Relaxed structures from a DFT study of RuCp2 adsorbed on bare Ti(0001)

They can include metastable forms and reference structures, such as a clean host or a free molecule. Learned potentials proposed many of the starting structures, and made any amorphous part.

A slab (C10H10RuTi64, net moment 6.9 μB), relaxed in r2SCAN+rVV10 with the first 32 atoms held:
85
Lattice="11.7103 0 0 -5.8552 10.1414 0 0 0 28" pbc="T T F"
Ti 0 1.69 5
Ti 2.928 1.69 5
Ti 5.855 1.69 5
Ti 8.783 1.69 5
Ti -1.464 4.226 5
Ti 1.464 4.226 5
Ti 4.391 4.226 5
Ti 7.319 4.226 5
Ti -2.928 6.761 5
Ti 0 6.761 5
Ti 2.928 6.761 5
Ti 5.855 6.761 5
Ti -4.391 9.296 5
Ti -1.464 9.296 5
Ti 1.464 9.296 5
Ti 4.391 9.296 5
Ti 1.464 0.845 7.313
Ti 4.391 0.845 7.313
Ti 7.319 0.845 7.313
Ti 10.246 0.845 7.313
Ti 0 3.381 7.313
Ti 2.928 3.381 7.313
Ti 5.855 3.381 7.313
Ti 8.783 3.381 7.313
Ti -1.464 5.916 7.313
Ti 1.464 5.916 7.313
Ti 4.391 5.916 7.313
Ti 7.319 5.916 7.313
Ti -2.928 8.451 7.313
Ti 0 8.451 7.313
Ti 2.928 8.451 7.313
Ti 5.855 8.451 7.313
Ti 8.715 1.719 9.728
Ti 5.801 1.781 9.745
Ti 4.389 4.264 9.738
Ti -2.898 6.649 9.686
Ti 2.91 6.726 9.742
Ti 0.018 6.774 9.688
Ti -4.481 9.345 9.737
Ti 1.511 9.302 9.728
Ti -1.336 9.355 9.704
Ti 2.941 1.579 9.762
Ti 0.071 1.695 9.802
Ti -1.38 4.116 9.761
Ti 1.377 4.172 9.78
Ti 7.285 4.331 9.781
Ti 5.959 6.869 9.838
Ti 4.405 9.223 9.77
Ti -2.892 8.442 11.7
Ti -1.37 5.85 11.832
Ti 7.2 0.838 11.867
Ti 10.151 0.895 11.938
Ti 2.954 3.352 11.87
Ti 8.761 3.457 11.934
Ti 1.454 5.828 11.919
Ti 4.45 5.975 11.919
Ti 0.082 8.361 11.904
Ti 2.928 8.408 11.91
Ti 4.438 0.797 11.997
Ti 5.881 3.457 11.96
Ti 7.39 6.09 12.088
Ti 1.58 0.833 12.156
Ti 5.864 8.603 12.201
Ti -0.027 3.203 12.26
C -4.078 8.126 13.582
C -3.142 9.403 13.553
C 9.829 2.548 13.664
H -2.063 9.118 13.725
H 8.989 3.292 13.925
Ru 0.022 0.649 14.129
H 8.692 0.606 14.097
H -3.606 7.261 14.098
C 9.591 1.195 14.305
H -0.036 3.807 14.267
C -0.565 2.829 14.371
C 6.488 8.638 14.483
C 2.167 0.195 14.579
H 5.796 7.893 14.871
H 2.807 0.959 15.006
C -4.683 9.652 15.366
C 10.19 1.152 15.617
C -0.53 2.156 15.65
H 9.944 0.455 16.406
H -4.856 9.75 16.43
H 0.138 2.386 16.468

A slab (C10H10RuTi64, net moment 6.8 μB), relaxed in r2SCAN+rVV10 with the first 32 atoms held:
85
Lattice="11.7103 0 0 -5.8552 10.1414 0 0 0 28" pbc="T T F"
Ti 0 1.69 5
Ti 2.928 1.69 5
Ti 5.855 1.69 5
Ti 8.783 1.69 5
Ti -1.464 4.226 5
Ti 1.464 4.226 5
Ti 4.391 4.226 5
Ti 7.319 4.226 5
Ti -2.928 6.761 5
Ti 0 6.761 5
Ti 2.928 6.761 5
Ti 5.855 6.761 5
Ti -4.391 9.296 5
Ti -1.464 9.296 5
Ti 1.464 9.296 5
Ti 4.391 9.296 5
Ti 1.464 0.845 7.313
Ti 4.391 0.845 7.313
Ti 7.319 0.845 7.313
Ti 10.246 0.845 7.313
Ti 0 3.381 7.313
Ti 2.928 3.381 7.313
Ti 5.855 3.381 7.313
Ti 8.783 3.381 7.313
Ti -1.464 5.916 7.313
Ti 1.464 5.916 7.313
Ti 4.391 5.916 7.313
Ti 7.319 5.916 7.313
Ti -2.928 8.451 7.313
Ti 0 8.451 7.313
Ti 2.928 8.451 7.313
Ti 5.855 8.451 7.313
Ti 0.077 1.741 9.727
Ti -1.479 4.181 9.728
Ti 1.578 4.241 9.747
Ti 4.441 4.216 9.738
Ti 7.31 4.257 9.74
Ti 0.001 6.623 9.703
Ti -2.914 6.747 9.686
Ti -1.567 9.33 9.687
Ti 1.563 9.353 9.738
Ti 5.906 1.548 9.839
Ti 3.047 1.671 9.777
Ti 8.72 1.723 9.773
Ti 2.833 6.808 9.762
Ti 5.859 6.87 9.782
Ti 4.375 9.237 9.802
Ti -4.517 9.284 9.761
Ti -0.013 8.431 11.696
Ti -3.021 8.405 11.834
Ti 1.558 0.832 11.932
Ti 10.35 0.911 11.932
Ti 5.887 3.302 11.92
Ti 8.75 3.409 11.916
Ti 0.063 3.499 11.866
Ti -1.57 5.895 11.898
Ti 4.361 5.912 11.872
Ti 7.258 5.97 11.914
Ti 2.99 3.327 11.956
Ti 1.406 5.917 12.007
Ti 4.513 0.7 12.086
Ti 7.455 0.763 12.204
Ti 2.876 8.364 12.153
Ti 5.728 8.573 12.264
C 0.957 8.142 13.556
C 0.313 9.589 13.585
C 0.234 0.375 13.659
H 0.185 7.349 13.758
H 1.296 0.736 13.92
H -0.885 2.331 14.076
H -0.674 9.608 14.096
Ru 3.496 9.811 14.127
C 10.888 1.26 14.291
H 6.263 8.294 14.278
C 5.678 9.241 14.376
C 7.175 0.193 14.485
C 2.051 8.167 14.573
H 6.865 1.161 14.875
H 2.405 7.235 14.999
C 1.941 9.367 15.364
C 10.551 0.772 15.608
C 5.077 9.556 15.652
H 10.068 1.339 16.391
H 2.114 9.467 16.429
H 4.945 8.869 16.475

A slab (C10H10RuTi64, net moment 9 μB), relaxed in r2SCAN+rVV10 with the first 32 atoms held:
85
Lattice="11.7103 0 0 -5.8552 10.1414 0 0 0 28" pbc="T T F"
Ti 0 1.69 5
Ti 2.928 1.69 5
Ti 5.855 1.69 5
Ti 8.783 1.69 5
Ti -1.464 4.226 5
Ti 1.464 4.226 5
Ti 4.391 4.226 5
Ti 7.319 4.226 5
Ti -2.928 6.761 5
Ti 0 6.761 5
Ti 2.928 6.761 5
Ti 5.855 6.761 5
Ti -4.391 9.296 5
Ti -1.464 9.296 5
Ti 1.464 9.296 5
Ti 4.391 9.296 5
Ti 1.464 0.845 7.313
Ti 4.391 0.845 7.313
Ti 7.319 0.845 7.313
Ti 10.246 0.845 7.313
Ti 0 3.381 7.313
Ti 2.928 3.381 7.313
Ti 5.855 3.381 7.313
Ti 8.783 3.381 7.313
Ti -1.464 5.916 7.313
Ti 1.464 5.916 7.313
Ti 4.391 5.916 7.313
Ti 7.319 5.916 7.313
Ti -2.928 8.451 7.313
Ti 0 8.451 7.313
Ti 2.928 8.451 7.313
Ti 5.855 8.451 7.313
Ti 8.773 1.7 9.745
Ti 1.504 4.229 9.716
Ti 4.378 4.201 9.708
Ti -2.936 6.695 9.73
Ti -0.068 6.746 9.747
Ti -1.357 9.345 9.684
Ti -4.467 9.377 9.699
Ti 2.931 1.592 9.785
Ti 0.061 1.685 9.752
Ti 5.789 1.658 9.758
Ti 7.3 4.228 9.782
Ti -1.471 4.256 9.788
Ti 2.913 6.764 9.754
Ti 5.946 6.773 9.807
Ti 1.511 9.246 9.75
Ti 4.401 9.23 9.757
Ti -2.933 8.578 11.772
Ti 7.265 0.806 11.901
Ti 10.267 0.83 11.882
Ti 0.025 3.419 11.884
Ti 5.833 3.364 11.91
Ti 1.385 5.933 11.943
Ti 4.4 5.886 11.89
Ti 2.938 3.3 11.958
Ti 8.792 3.364 11.959
Ti 0.002 8.446 11.961
Ti 2.971 8.436 11.983
Ti 5.952 8.459 12.007
Ti 7.411 5.887 12.09
Ti -1.524 6.009 12.118
Ti 4.294 0.832 12.255
Ti 1.48 0.913 12.261
H 8.818 4.918 13.049
H 0.034 6.799 13.056
C -2.823 7.292 13.513
C -4.273 7.666 13.473
C 2.94 1.968 13.761
H 3.023 3.051 14.066
H 5.094 1.231 14.189
H 0.713 1.573 14.203
C 4.004 1.072 14.4
C 1.763 1.263 14.421
Ru -3.198 9.367 14.422
C -2.426 7.347 14.904
C 7.033 7.865 14.858
H 6.026 8.094 15.182
H -1.428 7.149 15.269
C 3.571 0.658 15.711
C 2.148 0.798 15.731
C -3.563 7.626 15.715
H 4.204 0.346 16.529
H 1.489 0.592 16.563
H -3.571 7.703 16.794

A slab (C10H10RuTi64, net moment 9.2 μB), relaxed in rev-vdW-DF2 with the first 32 atoms held:
85
Lattice="11.6682 0 0 -5.8341 10.1049 0 0 0 27.8992" pbc="T T F"
Ti 0 1.684 4.982
Ti 2.917 1.684 4.982
Ti 5.834 1.684 4.982
Ti 8.751 1.684 4.982
Ti -1.459 4.211 4.982
Ti 1.459 4.211 4.982
Ti 4.375 4.211 4.982
Ti 7.293 4.211 4.982
Ti -2.917 6.737 4.982
Ti 0 6.737 4.982
Ti 2.917 6.737 4.982
Ti 5.834 6.737 4.982
Ti -4.375 9.262 4.982
Ti -1.459 9.262 4.982
Ti 1.459 9.262 4.982
Ti 4.375 9.262 4.982
Ti 1.459 0.842 7.287
Ti 4.375 0.842 7.287
Ti 7.293 0.842 7.287
Ti 10.209 0.842 7.287
Ti 0 3.369 7.287
Ti 2.918 3.369 7.287
Ti 5.834 3.369 7.287
Ti 8.751 3.369 7.287
Ti -1.459 5.895 7.287
Ti 1.459 5.895 7.287
Ti 4.375 5.895 7.287
Ti 7.293 5.895 7.287
Ti -2.917 8.421 7.287
Ti 0 8.421 7.287
Ti 2.918 8.421 7.287
Ti 5.834 8.421 7.287
Ti 8.647 1.728 9.647
Ti 5.777 1.799 9.63
Ti 4.348 4.237 9.645
Ti -2.895 6.593 9.609
Ti -0.011 6.743 9.637
Ti 2.855 6.724 9.637
Ti -1.316 9.348 9.619
Ti 2.935 1.568 9.716
Ti 0.089 1.707 9.696
Ti -1.372 4.088 9.674
Ti 1.368 4.162 9.726
Ti 7.192 4.342 9.683
Ti 5.964 6.857 9.74
Ti 4.362 9.149 9.694
Ti -4.494 9.333 9.671
Ti 1.532 9.292 9.659
Ti -2.87 8.419 11.598
Ti 7.161 0.848 11.781
Ti 10.131 0.909 11.798
Ti 2.916 3.354 11.806
Ti 5.837 3.436 11.844
Ti 8.713 3.496 11.817
Ti -1.385 5.798 11.759
Ti 1.442 5.803 11.84
Ti 4.414 5.983 11.755
Ti 2.921 8.325 11.845
Ti 0.084 8.352 11.803
Ti 4.466 0.806 11.886
Ti 7.382 6.081 12.002
Ti 1.557 0.858 12.101
Ti -0.017 3.184 12.229
Ti 5.802 8.553 12.15
C 9.728 2.52 13.538
C -4.063 8.09 13.486
C -3.155 9.382 13.458
H -2.057 9.122 13.616
H 8.873 3.27 13.786
H 8.553 0.567 13.912
Ru -0.048 0.621 14.042
H -3.566 7.215 13.986
C 9.461 1.153 14.143
H -0.112 3.777 14.235
C -0.652 2.789 14.307
C 6.454 8.569 14.401
C 2.122 0.203 14.49
H 5.775 7.804 14.793
H 2.752 0.986 14.918
C -4.698 9.605 15.28
C 10.012 1.081 15.485
C -0.671 2.095 15.58
H 9.726 0.367 16.256
H -0.038 2.315 16.437
H -4.866 9.697 16.354

A slab (C10H10RuTi64, net moment 2.6 μB), relaxed in vdW-DF2 with the first 32 atoms held:
85
Lattice="11.8977 0 0 -5.9488 10.3037 0 0 0 28.448" pbc="T T F"
Ti 0 1.717 5.08
Ti 2.975 1.717 5.08
Ti 5.949 1.717 5.08
Ti 8.924 1.717 5.08
Ti -1.487 4.294 5.08
Ti 1.487 4.294 5.08
Ti 4.461 4.294 5.08
Ti 7.436 4.294 5.08
Ti -2.975 6.869 5.08
Ti 0 6.869 5.08
Ti 2.975 6.869 5.08
Ti 5.949 6.869 5.08
Ti -4.461 9.445 5.08
Ti -1.487 9.445 5.08
Ti 1.487 9.445 5.08
Ti 4.461 9.445 5.08
Ti 1.487 0.859 7.43
Ti 4.461 0.859 7.43
Ti 7.436 0.859 7.43
Ti 10.41 0.859 7.43
Ti 0 3.435 7.43
Ti 2.975 3.435 7.43
Ti 5.949 3.435 7.43
Ti 8.924 3.435 7.43
Ti -1.487 6.011 7.43
Ti 1.487 6.011 7.43
Ti 4.461 6.011 7.43
Ti 7.436 6.011 7.43
Ti -2.975 8.586 7.43
Ti 0 8.586 7.43
Ti 2.975 8.586 7.43
Ti 5.949 8.586 7.43
Ti 5.909 1.826 9.792
Ti 8.841 1.754 9.838
Ti 4.442 4.305 9.837
Ti -2.972 6.759 9.8
Ti 2.926 6.848 9.825
Ti 0.001 6.878 9.815
Ti -1.375 9.514 9.833
Ti 1.542 9.455 9.838
Ti 2.968 1.621 9.913
Ti 0.103 1.724 9.922
Ti -1.408 4.152 9.873
Ti 1.397 4.265 9.896
Ti 7.375 4.405 9.869
Ti 6.053 6.964 9.932
Ti 4.449 9.348 9.884
Ti -4.554 9.502 9.892
Ti -2.928 8.553 11.905
Ti 7.308 0.859 11.979
Ti 10.335 0.92 12.048
Ti 2.95 3.421 12.041
Ti -1.419 5.926 11.951
Ti 4.469 6.072 11.994
Ti 0.08 8.515 12.039
Ti 4.582 0.88 12.074
Ti 5.962 3.504 12.061
Ti 8.891 3.531 12.082
Ti 1.461 5.924 12.065
Ti 2.971 8.505 12.061
Ti 7.506 6.145 12.215
Ti 5.908 8.692 12.345
Ti 1.621 0.826 12.413
Ti 0.038 3.239 12.453
C -4.231 8.14 13.826
C 9.936 2.598 13.888
C -3.256 9.389 13.869
H -2.193 9.106 14.04
H 9.13 3.384 14.111
Ru -0.05 0.584 14.315
H -3.794 7.234 14.294
H 8.688 0.735 14.388
H -0.114 3.847 14.523
C 9.616 1.272 14.566
C -0.642 2.875 14.608
C 6.514 8.637 14.733
C 2.152 0.006 14.911
H 5.792 7.911 15.092
H 2.783 0.76 15.365
C -4.871 9.664 15.619
C 10.242 1.218 15.867
C -0.624 2.186 15.886
H 9.99 0.53 16.66
H 0.054 2.393 16.701
H -5.122 9.795 16.663

A slab (C10H10RuTi64, net moment 9.2 μB), relaxed in rev-vdW-DF2 with the first 32 atoms held:
85
Lattice="11.6682 0 0 -5.8341 10.1049 0 0 0 27.8992" pbc="T T F"
Ti 0 1.684 4.982
Ti 2.917 1.684 4.982
Ti 5.834 1.684 4.982
Ti 8.751 1.684 4.982
Ti -1.459 4.211 4.982
Ti 1.459 4.211 4.982
Ti 4.375 4.211 4.982
Ti 7.293 4.211 4.982
Ti -2.917 6.737 4.982
Ti 0 6.737 4.982
Ti 2.917 6.737 4.982
Ti 5.834 6.737 4.982
Ti -4.375 9.262 4.982
Ti -1.459 9.262 4.982
Ti 1.459 9.262 4.982
Ti 4.375 9.262 4.982
Ti 1.459 0.842 7.287
Ti 4.375 0.842 7.287
Ti 7.293 0.842 7.287
Ti 10.209 0.842 7.287
Ti 0 3.369 7.287
Ti 2.918 3.369 7.287
Ti 5.834 3.369 7.287
Ti 8.751 3.369 7.287
Ti -1.459 5.895 7.287
Ti 1.459 5.895 7.287
Ti 4.375 5.895 7.287
Ti 7.293 5.895 7.287
Ti -2.917 8.421 7.287
Ti 0 8.421 7.287
Ti 2.918 8.421 7.287
Ti 5.834 8.421 7.287
Ti 8.738 1.707 9.628
Ti 1.48 4.21 9.646
Ti 4.348 4.189 9.639
Ti 1.533 9.249 9.646
Ti -4.451 9.334 9.625
Ti -1.351 9.323 9.602
Ti 2.925 1.593 9.723
Ti 0.036 1.685 9.687
Ti 5.78 1.66 9.706
Ti 7.276 4.232 9.666
Ti -1.47 4.271 9.689
Ti -2.942 6.68 9.665
Ti -0.082 6.728 9.662
Ti 5.908 6.737 9.715
Ti 2.873 6.761 9.695
Ti 4.387 9.191 9.663
Ti -2.878 8.579 11.707
Ti 7.28 0.807 11.809
Ti 10.195 0.803 11.787
Ti 8.767 3.343 11.8
Ti 0.019 3.382 11.785
Ti 5.827 3.369 11.791
Ti 4.366 5.858 11.786
Ti 0.054 8.426 11.818
Ti 2.925 3.286 11.893
Ti 1.373 5.889 11.85
Ti 2.966 8.423 11.882
Ti 5.925 8.428 11.894
Ti 7.38 5.848 11.993
Ti -1.511 5.998 12.022
Ti 4.32 0.805 12.193
Ti 1.446 0.908 12.19
H 8.8 4.868 12.932
H 0.046 6.801 12.945
C -2.837 7.233 13.421
C -4.288 7.617 13.369
C 2.944 1.955 13.678
H 3.034 3.056 13.971
H 5.107 1.213 14.123
H 0.702 1.586 14.126
C 4.007 1.06 14.326
C 1.759 1.265 14.344
Ru -3.203 9.313 14.343
C -2.449 7.279 14.82
C 6.963 7.822 14.756
H 5.947 8.058 15.073
H -1.449 7.069 15.195
C 3.566 0.641 15.638
C -3.596 7.566 15.625
C 2.139 0.794 15.659
H 4.203 0.327 16.463
H 1.473 0.6 16.498
H -3.615 7.631 16.712

A slab (C10H10RuTi64, net moment 2.7 μB), relaxed in vdW-DF2 with the first 32 atoms held:
85
Lattice="11.8977 0 0 -5.9488 10.3037 0 0 0 28.448" pbc="T T F"
Ti 0 1.717 5.08
Ti 2.975 1.717 5.08
Ti 5.949 1.717 5.08
Ti 8.924 1.717 5.08
Ti -1.487 4.294 5.08
Ti 1.487 4.294 5.08
Ti 4.461 4.294 5.08
Ti 7.436 4.294 5.08
Ti -2.975 6.869 5.08
Ti 0 6.869 5.08
Ti 2.975 6.869 5.08
Ti 5.949 6.869 5.08
Ti -4.461 9.445 5.08
Ti -1.487 9.445 5.08
Ti 1.487 9.445 5.08
Ti 4.461 9.445 5.08
Ti 1.487 0.859 7.43
Ti 4.461 0.859 7.43
Ti 7.436 0.859 7.43
Ti 10.41 0.859 7.43
Ti 0 3.435 7.43
Ti 2.975 3.435 7.43
Ti 5.949 3.435 7.43
Ti 8.924 3.435 7.43
Ti -1.487 6.011 7.43
Ti 1.487 6.011 7.43
Ti 4.461 6.011 7.43
Ti 7.436 6.011 7.43
Ti -2.975 8.586 7.43
Ti 0 8.586 7.43
Ti 2.975 8.586 7.43
Ti 5.949 8.586 7.43
Ti 8.928 1.757 9.817
Ti 1.519 4.293 9.825
Ti 4.41 4.27 9.837
Ti 7.422 4.293 9.841
Ti 1.572 9.45 9.822
Ti 4.481 9.384 9.846
Ti -4.518 9.492 9.846
Ti -1.406 9.513 9.798
Ti 2.98 1.64 9.938
Ti 0.037 1.69 9.866
Ti 5.893 1.675 9.894
Ti -1.538 4.381 9.883
Ti -3.018 6.845 9.876
Ti -0.099 6.848 9.855
Ti 2.9 6.892 9.884
Ti 5.963 6.851 9.892
Ti 7.434 0.836 12.036
Ti 10.393 0.815 12.013
Ti 5.919 3.431 12.002
Ti 8.922 3.414 12.045
Ti 0.004 3.45 11.959
Ti 4.405 5.973 12.025
Ti 0.069 8.612 12.017
Ti -2.874 8.755 12
Ti 1.368 5.993 12.082
Ti 3.041 8.594 12.098
Ti 6.029 8.565 12.135
Ti 2.947 3.361 12.166
Ti 7.458 5.952 12.175
Ti -1.573 6.142 12.288
Ti 1.482 0.922 12.408
Ti 4.394 0.843 12.478
H 8.919 4.977 13.134
H 0.025 6.968 13.161
C -2.981 7.386 13.747
C 7.446 7.695 13.691
C 2.939 2.009 14.025
H 3.023 3.099 14.303
H 5.103 1.315 14.53
H 0.709 1.679 14.525
C 4.022 1.137 14.687
C 1.737 1.337 14.704
Ru -3.373 9.487 14.66
C 7.025 7.868 15.081
C -2.608 7.381 15.152
H 6.013 8.073 15.403
H -1.614 7.193 15.53
C 3.555 0.675 15.975
C 2.131 0.836 16.004
C -3.764 7.629 15.955
H 4.18 0.338 16.79
H 1.478 0.642 16.842
H -3.792 7.672 17.035
